Relaxed surfaces of CoFe3B4 (Pmm2)

Miller indices refer to the conventional cell with roughly a = 2.9 Å, b = 2.9 Å, c = 7.7 Å. A slab's termination, or an adsorbate's site, needn't be the most stable one. Unless it was free, the lattice is the bulk crystal's, which may come from another functional.

A (111) slab (20 B, 5 Co and 15 Fe atoms, net moment 10.2 μB), relaxed in RPBE with the first 20 atoms held:
40
Lattice="4.1751 0 0 2.026 7.7407 0 0 0 22.9218" pbc="T T F"
B 0.077 0.006 5.911
B 1.102 3.791 5.903
Co 2.193 0.412 6.087
Fe 3.205 4.315 6.109
B 2.195 2.476 6.359
Fe 5.323 5.841 6.449
B 3.192 6.424 6.355
Fe 4.313 1.995 6.456
B 3.219 3.177 7.818
B 4.233 7.144 7.814
Fe 1.151 3.787 8.043
Co 2.16 7.606 8.01
Fe 2.211 1.447 8.418
Fe 3.224 5.319 8.418
B 4.298 1.921 8.551
B 5.311 5.873 8.574
B 1.198 2.652 9.839
B 2.211 6.602 9.861
Fe 3.285 3.209 9.995
Co 4.298 7.047 9.985
Fe 4.372 0.891 10.448
Fe 5.381 4.754 10.45
B 2.28 1.355 10.546
B 3.289 5.321 10.584
B 3.338 2.091 11.85
B 4.349 6.053 11.887
Fe 1.257 2.663 12.028
Co 2.268 6.489 12.014
Fe 2.31 0.331 12.415
Fe 3.335 4.192 12.39
B 0.236 0.817 12.606
B 1.261 4.799 12.622
Fe 3.331 2.129 13.973
Co 4.345 5.951 14
B 1.282 1.534 14.059
B 2.289 5.468 14.056
Fe 1.274 3.647 14.326
Fe 2.275 7.527 14.397
B 2.357 0.219 14.534
B 3.383 4.154 14.532

A (111) slab with H added as an adsorbate (40 B, 10 Co, 30 Fe and 1 H atoms, net moment 20.9 μB), relaxed in RPBE with the first 40 atoms held:
81
Lattice="-2.1491 7.7407 0 -8.3502 0 0 0 0 22.9218" pbc="T T F"
B -5.989 0.209 5.895
B -1.814 0.209 5.895
B -9.136 4.147 5.898
B -4.961 4.147 5.898
Fe -10.246 7.518 6.039
Fe -6.071 7.518 6.039
Fe -7.071 3.639 6.108
Fe -2.895 3.639 6.108
B -7.061 1.525 6.372
B -2.886 1.525 6.372
B -6.055 5.459 6.379
B -1.88 5.459 6.379
Co -8.173 5.941 6.431
Co -3.998 5.941 6.431
Fe -5.013 2.122 6.454
Fe -0.837 2.122 6.454
B -8.108 0.81 7.828
B -3.933 0.81 7.828
B -7.083 4.788 7.814
B -2.908 4.788 7.814
Fe -6.033 0.321 8.009
Fe -1.858 0.321 8.009
Fe -9.185 4.185 8.036
Fe -5.01 4.185 8.036
Fe -7.091 2.647 8.418
Fe -2.916 2.647 8.418
Co -6.078 6.484 8.427
Co -1.903 6.484 8.427
B -5.003 2.09 8.574
B -0.828 2.09 8.574
B -8.166 6.039 8.552
B -3.99 6.039 8.552
B -9.24 5.311 9.839
B -5.065 5.311 9.839
B -6.078 1.359 9.862
B -1.903 1.359 9.862
Fe -8.166 0.884 9.995
Fe -3.99 0.884 9.995
Fe -7.153 4.756 9.994
Fe -2.977 4.756 9.994
Fe -5.071 3.209 10.447
Fe -0.896 3.208 10.448
B -1.976 6.602 10.545
Co -8.244 7.043 10.457
Co -4.071 7.042 10.453
B -7.156 2.644 10.578
B -2.982 2.642 10.58
B -6.15 6.605 10.553
B -3.037 5.876 11.845
B -8.218 1.897 11.88
B -4.044 1.9 11.884
B -7.213 5.879 11.853
Fe -6.145 1.449 12.023
Fe -1.966 1.445 12.025
Fe -9.297 5.303 12.033
Fe -5.126 5.302 12.031
Fe -7.197 3.781 12.378
Fe -3.015 3.784 12.375
Co -10.356 7.59 12.405
Co -6.195 7.596 12.434
B -5.124 3.164 12.612
B -0.947 3.161 12.613
B -4.108 7.145 12.621
B -8.282 7.15 12.629
Fe -8.19 1.982 13.962
Fe -4.014 2.003 13.965
Fe -7.204 5.81 13.975
Fe -3.018 5.834 13.97
B -9.343 6.419 14.046
B -5.133 6.424 14.04
B -6.143 2.47 14.069
B -1.962 2.463 14.078
Fe -9.31 4.303 14.32
Fe -5.132 4.306 14.321
Co -6.147 0.405 14.398
Co -1.951 0.406 14.365
B -8.261 0 14.528
B -7.237 3.774 14.528
B -3.053 3.79 14.523
B -4.047 0.005 14.556
H -7.164 7.404 15.426

A (111) slab with H added as an adsorbate (40 B, 10 Co, 30 Fe and 1 H atoms, net moment 20 μB), relaxed in RPBE with the first 40 atoms held:
81
Lattice="-2.1491 7.7407 0 -8.3502 0 0 0 0 22.9218" pbc="T T F"
B -5.989 0.209 5.895
B -1.814 0.209 5.895
B -9.136 4.147 5.898
B -4.961 4.147 5.898
Fe -10.246 7.518 6.039
Fe -6.071 7.518 6.039
Fe -7.071 3.639 6.108
Fe -2.895 3.639 6.108
B -7.061 1.525 6.372
B -2.886 1.525 6.372
B -6.055 5.459 6.379
B -1.88 5.459 6.379
Co -8.173 5.941 6.431
Co -3.998 5.941 6.431
Fe -5.013 2.122 6.454
Fe -0.837 2.122 6.454
B -8.108 0.81 7.828
B -3.933 0.81 7.828
B -7.083 4.788 7.814
B -2.908 4.788 7.814
Fe -6.033 0.321 8.009
Fe -1.858 0.321 8.009
Fe -9.185 4.185 8.036
Fe -5.01 4.185 8.036
Fe -7.091 2.647 8.418
Fe -2.916 2.647 8.418
Co -6.078 6.484 8.427
Co -1.903 6.484 8.427
B -5.003 2.09 8.574
B -0.828 2.09 8.574
B -8.166 6.039 8.552
B -3.99 6.039 8.552
B -9.24 5.311 9.839
B -5.065 5.311 9.839
B -6.078 1.359 9.862
B -1.903 1.359 9.862
Fe -8.166 0.884 9.995
Fe -3.99 0.884 9.995
Fe -7.153 4.756 9.994
Fe -2.977 4.756 9.994
Fe -5.07 3.209 10.45
Fe -0.892 3.21 10.441
B -6.153 6.604 10.549
B -1.978 6.599 10.546
Co -8.246 7.042 10.458
Co -4.072 7.04 10.458
B -7.154 2.644 10.578
B -2.98 2.648 10.583
B -8.214 1.901 11.876
B -4.038 1.906 11.889
B -7.211 5.878 11.853
B -3.034 5.868 11.852
Fe -6.132 1.447 12.029
Fe -1.959 1.447 12.018
Fe -9.3 5.298 12.031
Fe -5.126 5.302 12.038
Fe -7.196 3.781 12.378
Fe -3.035 3.776 12.408
Co -10.355 7.594 12.402
Co -6.17 7.603 12.422
B -5.121 3.166 12.619
B -0.945 3.169 12.603
B -8.285 7.143 12.622
B -4.107 7.139 12.617
Fe -8.209 1.986 13.964
Fe -4.049 1.964 13.995
B -6.176 2.464 14.039
B -1.956 2.469 14.027
Fe -7.203 5.838 13.973
Fe -3.017 5.844 13.975
B -9.329 6.416 14.076
B -5.152 6.419 14.077
Co -1.971 0.406 14.342
Fe -9.302 4.31 14.327
Fe -5.167 4.318 14.336
Co -6.167 0.4 14.355
B -7.256 3.783 14.527
B -10.42 7.74 14.515
B -6.253 7.726 14.524
B -3.027 3.787 14.556
H -4 3.297 15.339

A (111) slab (40 B, 10 Co and 30 Fe atoms, net moment 20.4 μB), relaxed in RPBE with the first 40 atoms held:
80
Lattice="-2.1491 7.7407 0 -8.3502 0 0 0 0 22.9218" pbc="T T F"
B -8.273 0.006 5.911
B -4.098 0.006 5.911
B -7.248 3.791 5.903
B -3.073 3.791 5.903
Co -6.157 0.412 6.087
Co -1.982 0.412 6.087
Fe -9.321 4.315 6.109
Fe -5.145 4.315 6.109
B -6.155 2.476 6.359
B -1.98 2.476 6.359
Fe -7.202 5.841 6.449
Fe -3.027 5.841 6.449
B -9.333 6.424 6.355
B -5.158 6.424 6.355
Fe -8.212 1.995 6.456
Fe -4.037 1.995 6.456
B -5.131 3.177 7.818
B -0.956 3.177 7.818
B -8.292 7.144 7.814
B -4.117 7.144 7.814
Fe -7.199 3.787 8.043
Fe -3.024 3.787 8.043
Co -10.365 7.606 8.01
Co -6.19 7.606 8.01
Fe -6.14 1.447 8.418
Fe -1.964 1.447 8.418
Fe -9.302 5.319 8.418
Fe -5.127 5.319 8.418
B -8.227 1.921 8.551
B -4.052 1.921 8.551
B -7.214 5.873 8.574
B -3.039 5.873 8.574
B -7.153 2.652 9.839
B -2.977 2.652 9.839
B -6.14 6.602 9.861
B -1.964 6.602 9.861
Fe -9.24 3.209 9.995
Fe -5.065 3.209 9.995
Co -8.227 7.047 9.985
Co -4.052 7.047 9.985
Fe -8.153 0.89 10.448
Fe -3.978 0.891 10.448
B -6.069 1.355 10.545
B -1.895 1.354 10.545
Fe -7.144 4.754 10.45
Fe -2.969 4.755 10.451
B -9.236 5.321 10.584
B -5.06 5.321 10.584
B -5.012 2.092 11.85
B -0.837 2.091 11.848
B -8.175 6.053 11.886
B -4 6.054 11.887
Fe -7.093 2.663 12.028
Fe -2.918 2.663 12.028
Co -6.08 6.49 12.014
Co -1.905 6.489 12.014
Fe -6.039 0.331 12.415
Fe -1.863 0.331 12.416
Fe -9.19 4.191 12.392
Fe -5.015 4.192 12.392
B -8.114 0.818 12.606
B -3.938 0.818 12.606
B -7.088 4.799 12.622
B -2.913 4.8 12.623
Fe -5.018 2.129 13.974
Fe -0.844 2.129 13.974
Co -8.179 5.95 14.002
Co -4.004 5.952 14.004
B -7.067 1.534 14.06
B -2.891 1.534 14.058
B -6.059 5.469 14.055
B -1.886 5.47 14.058
Fe -7.077 3.648 14.328
Fe -2.901 3.648 14.326
Fe -10.249 7.528 14.396
Fe -6.075 7.528 14.396
B -5.993 0.218 14.534
B -1.817 0.219 14.534
B -9.143 4.155 14.535
B -4.966 4.155 14.533

A (111) slab with N added as an adsorbate (40 B, 10 Co, 30 Fe and 1 N atoms, net moment 20.7 μB), relaxed in RPBE with the first 40 atoms held:
81
Lattice="-2.1491 7.7407 0 -8.3502 0 0 0 0 22.9218" pbc="T T F"
B -5.989 0.209 5.895
B -1.814 0.209 5.895
B -9.136 4.147 5.898
B -4.961 4.147 5.898
Fe -10.246 7.518 6.039
Fe -6.071 7.518 6.039
Fe -7.071 3.639 6.108
Fe -2.895 3.639 6.108
B -7.061 1.525 6.372
B -2.886 1.525 6.372
B -6.055 5.459 6.379
B -1.88 5.459 6.379
Co -8.173 5.941 6.431
Co -3.998 5.941 6.431
Fe -5.013 2.122 6.454
Fe -0.837 2.122 6.454
B -8.108 0.81 7.828
B -3.933 0.81 7.828
B -7.083 4.788 7.814
B -2.908 4.788 7.814
Fe -6.033 0.321 8.009
Fe -1.858 0.321 8.009
Fe -9.185 4.185 8.036
Fe -5.01 4.185 8.036
Fe -7.091 2.647 8.418
Fe -2.916 2.647 8.418
Co -6.078 6.484 8.427
Co -1.903 6.484 8.427
B -5.003 2.09 8.574
B -0.828 2.09 8.574
B -8.166 6.039 8.552
B -3.99 6.039 8.552
B -9.24 5.311 9.839
B -5.065 5.311 9.839
B -6.078 1.359 9.862
B -1.903 1.359 9.862
Fe -8.166 0.884 9.995
Fe -3.99 0.884 9.995
Fe -7.153 4.756 9.994
Fe -2.977 4.756 9.994
Fe -5.071 3.207 10.443
Fe -0.896 3.212 10.438
B -1.973 6.601 10.55
Co -8.242 7.044 10.459
Co -4.06 7.041 10.454
B -7.157 2.643 10.576
B -2.984 2.644 10.584
B -6.147 6.61 10.557
B -8.223 1.903 11.875
B -4.046 1.895 11.896
B -7.215 5.888 11.851
B -3.032 5.867 11.85
Fe -1.97 1.445 12.007
Fe -6.13 1.452 12.02
Fe -9.306 5.298 12.028
Fe -5.129 5.303 12.021
Fe -7.205 3.783 12.364
Fe -3.055 3.758 12.404
Co -10.333 7.601 12.418
Co -6.177 7.602 12.432
B -5.124 3.162 12.62
B -0.973 3.171 12.598
B -4.108 7.144 12.602
B -8.275 7.155 12.632
Fe -8.248 2.012 13.95
B -6.23 2.539 13.978
Fe -7.232 5.812 13.956
Fe -3.017 5.832 13.959
B -5.116 6.385 14.013
Fe -4.07 1.971 14.118
B -1.991 2.482 14.053
B -9.345 6.417 14.058
Co -1.933 0.407 14.322
Fe -9.343 4.313 14.334
Fe -5.163 4.307 14.308
Co -6.261 0.454 14.38
B -8.292 0.002 14.521
B -7.286 3.8 14.536
B -3.086 3.799 14.546
B -6.082 7.556 14.747
N -4.726 0.745 15.422

A (111) slab with N added as an adsorbate (40 B, 10 Co, 30 Fe and 1 N atoms, net moment 20.5 μB), relaxed in RPBE with the first 40 atoms held:
81
Lattice="-2.1491 7.7407 0 -8.3502 0 0 0 0 22.9218" pbc="T T F"
B -8.273 0.006 5.911
B -4.098 0.006 5.911
B -7.248 3.791 5.903
B -3.073 3.791 5.903
Co -6.157 0.412 6.087
Co -1.982 0.412 6.087
Fe -9.321 4.315 6.109
Fe -5.145 4.315 6.109
B -6.155 2.476 6.359
B -1.98 2.476 6.359
Fe -7.202 5.841 6.449
Fe -3.027 5.841 6.449
B -9.333 6.424 6.355
B -5.158 6.424 6.355
Fe -8.212 1.995 6.456
Fe -4.037 1.995 6.456
B -5.131 3.177 7.818
B -0.956 3.177 7.818
B -8.292 7.144 7.814
B -4.117 7.144 7.814
Fe -7.199 3.787 8.043
Fe -3.024 3.787 8.043
Co -10.365 7.606 8.01
Co -6.19 7.606 8.01
Fe -6.14 1.447 8.418
Fe -1.964 1.447 8.418
Fe -9.302 5.319 8.418
Fe -5.127 5.319 8.418
B -8.227 1.921 8.551
B -4.052 1.921 8.551
B -7.214 5.873 8.574
B -3.039 5.873 8.574
B -7.153 2.652 9.839
B -2.977 2.652 9.839
B -6.14 6.602 9.861
B -1.964 6.602 9.861
Fe -9.24 3.209 9.995
Fe -5.065 3.209 9.995
Co -8.227 7.047 9.985
Co -4.052 7.047 9.985
Fe -8.16 0.891 10.444
Fe -3.979 0.889 10.446
Fe -2.97 4.752 10.442
B -1.899 1.355 10.547
Fe -7.145 4.757 10.452
B -6.076 1.347 10.554
B -9.234 5.322 10.587
B -5.063 5.323 10.579
B -5.011 2.082 11.846
B -0.842 2.103 11.849
B -8.183 6.059 11.909
B -3.998 6.054 11.876
Fe -7.096 2.664 12.02
Fe -2.919 2.664 12.026
Co -6.093 6.488 12.019
Co -1.91 6.495 11.994
Fe -6.041 0.327 12.434
Fe -1.867 0.329 12.41
Fe -9.174 4.214 12.407
Fe -5.011 4.191 12.372
B -8.116 0.822 12.59
B -3.945 0.812 12.605
B -7.105 4.804 12.638
B -2.903 4.794 12.607
B -2.889 1.528 14.032
B -7.109 1.553 14.013
Fe -0.859 2.133 13.962
Fe -4.994 2.151 13.954
B -6.006 5.415 13.978
B -1.876 5.455 14.041
Co -3.99 5.933 13.987
Co -8.163 5.938 14.136
Fe -7.058 3.636 14.326
Fe -2.889 3.643 14.322
Fe -10.32 7.516 14.355
Fe -6.011 7.481 14.399
B -1.823 0.21 14.537
B -9.133 4.141 14.55
B -4.947 4.141 14.541
B -6.134 0.359 14.718
N -7.488 7.225 15.468

A (111) slab with N added as an adsorbate (40 B, 10 Co, 30 Fe and 1 N atoms, net moment 19.4 μB), relaxed in RPBE with the first 40 atoms held:
81
Lattice="-2.1491 7.7407 0 -8.3502 0 0 0 0 22.9218" pbc="T T F"
B -8.273 0.006 5.911
B -4.098 0.006 5.911
B -7.248 3.791 5.903
B -3.073 3.791 5.903
Co -6.157 0.412 6.087
Co -1.982 0.412 6.087
Fe -9.321 4.315 6.109
Fe -5.145 4.315 6.109
B -6.155 2.476 6.359
B -1.98 2.476 6.359
Fe -7.202 5.841 6.449
Fe -3.027 5.841 6.449
B -9.333 6.424 6.355
B -5.158 6.424 6.355
Fe -8.212 1.995 6.456
Fe -4.037 1.995 6.456
B -5.131 3.177 7.818
B -0.956 3.177 7.818
B -8.292 7.144 7.814
B -4.117 7.144 7.814
Fe -7.199 3.787 8.043
Fe -3.024 3.787 8.043
Co -10.365 7.606 8.01
Co -6.19 7.606 8.01
Fe -6.14 1.447 8.418
Fe -1.964 1.447 8.418
Fe -9.302 5.319 8.418
Fe -5.127 5.319 8.418
B -8.227 1.921 8.551
B -4.052 1.921 8.551
B -7.214 5.873 8.574
B -3.039 5.873 8.574
B -7.153 2.652 9.839
B -2.977 2.652 9.839
B -6.14 6.602 9.861
B -1.964 6.602 9.861
Fe -9.24 3.209 9.995
Fe -5.065 3.209 9.995
Co -8.227 7.047 9.985
Co -4.052 7.047 9.985
Fe -8.148 0.889 10.447
Fe -3.98 0.893 10.449
Fe -7.148 4.754 10.446
B -6.067 1.359 10.549
B -1.893 1.357 10.541
Fe -2.973 4.753 10.45
B -9.241 5.32 10.584
B -5.064 5.315 10.589
B -0.832 2.094 11.843
B -5.012 2.1 11.862
B -4.002 6.046 11.88
B -8.18 6.056 11.882
Fe -7.09 2.671 12.026
Fe -2.919 2.662 12.028
Co -6.087 6.494 12.008
Co -1.914 6.48 12.026
Fe -6.033 0.344 12.422
Fe -1.858 0.333 12.387
Fe -9.197 4.195 12.394
Fe -5.017 4.197 12.412
B -8.108 0.813 12.595
B -3.94 0.818 12.606
B -7.092 4.8 12.613
B -2.927 4.775 12.631
Fe -0.831 2.117 13.94
B -7.062 1.537 14.048
B -2.845 1.493 13.976
Fe -4.999 2.121 14.041
B -6.094 5.491 14.007
Co -8.202 5.963 13.988
Co -3.969 5.995 13.963
B -1.889 5.465 14.056
Fe -7.147 3.645 14.319
Fe -2.857 3.622 14.372
Fe -10.231 7.536 14.398
Fe -6.062 7.52 14.397
B -5.986 0.221 14.541
B -1.792 0.229 14.53
B -9.157 4.136 14.54
B -5.088 4.331 14.728
N -4.39 3.348 15.435

A (111) slab (40 B, 10 Co and 30 Fe atoms, net moment 20.3 μB), relaxed in RPBE with the first 40 atoms held:
80
Lattice="-2.1491 7.7407 0 -8.3502 0 0 0 0 22.9218" pbc="T T F"
B -5.989 0.209 5.895
B -1.814 0.209 5.895
B -9.136 4.147 5.898
B -4.961 4.147 5.898
Fe -10.246 7.518 6.039
Fe -6.071 7.518 6.039
Fe -7.071 3.639 6.108
Fe -2.895 3.639 6.108
B -7.061 1.525 6.372
B -2.886 1.525 6.372
B -6.055 5.459 6.379
B -1.88 5.459 6.379
Co -8.173 5.941 6.431
Co -3.998 5.941 6.431
Fe -5.013 2.122 6.454
Fe -0.837 2.122 6.454
B -8.108 0.81 7.828
B -3.933 0.81 7.828
B -7.083 4.788 7.814
B -2.908 4.788 7.814
Fe -6.033 0.321 8.009
Fe -1.858 0.321 8.009
Fe -9.185 4.185 8.036
Fe -5.01 4.185 8.036
Fe -7.091 2.647 8.418
Fe -2.916 2.647 8.418
Co -6.078 6.484 8.427
Co -1.903 6.484 8.427
B -5.003 2.09 8.574
B -0.828 2.09 8.574
B -8.166 6.039 8.552
B -3.99 6.039 8.552
B -9.24 5.311 9.839
B -5.065 5.311 9.839
B -6.078 1.359 9.862
B -1.903 1.359 9.862
Fe -8.166 0.884 9.995
Fe -3.99 0.884 9.995
Fe -7.153 4.756 9.994
Fe -2.977 4.756 9.994
Fe -5.071 3.207 10.449
Fe -0.896 3.207 10.449
B -6.152 6.601 10.545
B -1.977 6.601 10.546
Co -8.246 7.043 10.458
Co -4.072 7.043 10.458
B -7.156 2.644 10.581
B -2.98 2.644 10.581
B -8.215 1.901 11.883
B -4.039 1.903 11.882
B -7.21 5.874 11.85
B -3.035 5.874 11.85
Fe -6.136 1.447 12.034
Fe -1.961 1.448 12.033
Fe -9.298 5.301 12.033
Fe -5.124 5.302 12.035
Fe -7.192 3.783 12.382
Fe -3.018 3.784 12.384
Co -10.357 7.594 12.405
Co -6.181 7.595 12.405
B -5.119 3.167 12.617
B -0.945 3.167 12.617
B -8.284 7.14 12.626
B -4.107 7.141 12.627
Fe -8.196 1.984 13.969
Fe -4.022 1.983 13.969
Fe -7.19 5.836 13.977
Fe -3.015 5.835 13.979
B -6.142 2.465 14.081
B -1.966 2.463 14.081
B -9.321 6.417 14.076
B -5.147 6.418 14.075
Fe -9.308 4.306 14.327
Fe -5.133 4.304 14.326
Co -6.144 0.403 14.359
Co -1.97 0.402 14.361
B -7.235 3.784 14.525
B -3.06 3.781 14.527
B -10.412 7.738 14.514
B -6.237 7.737 14.516
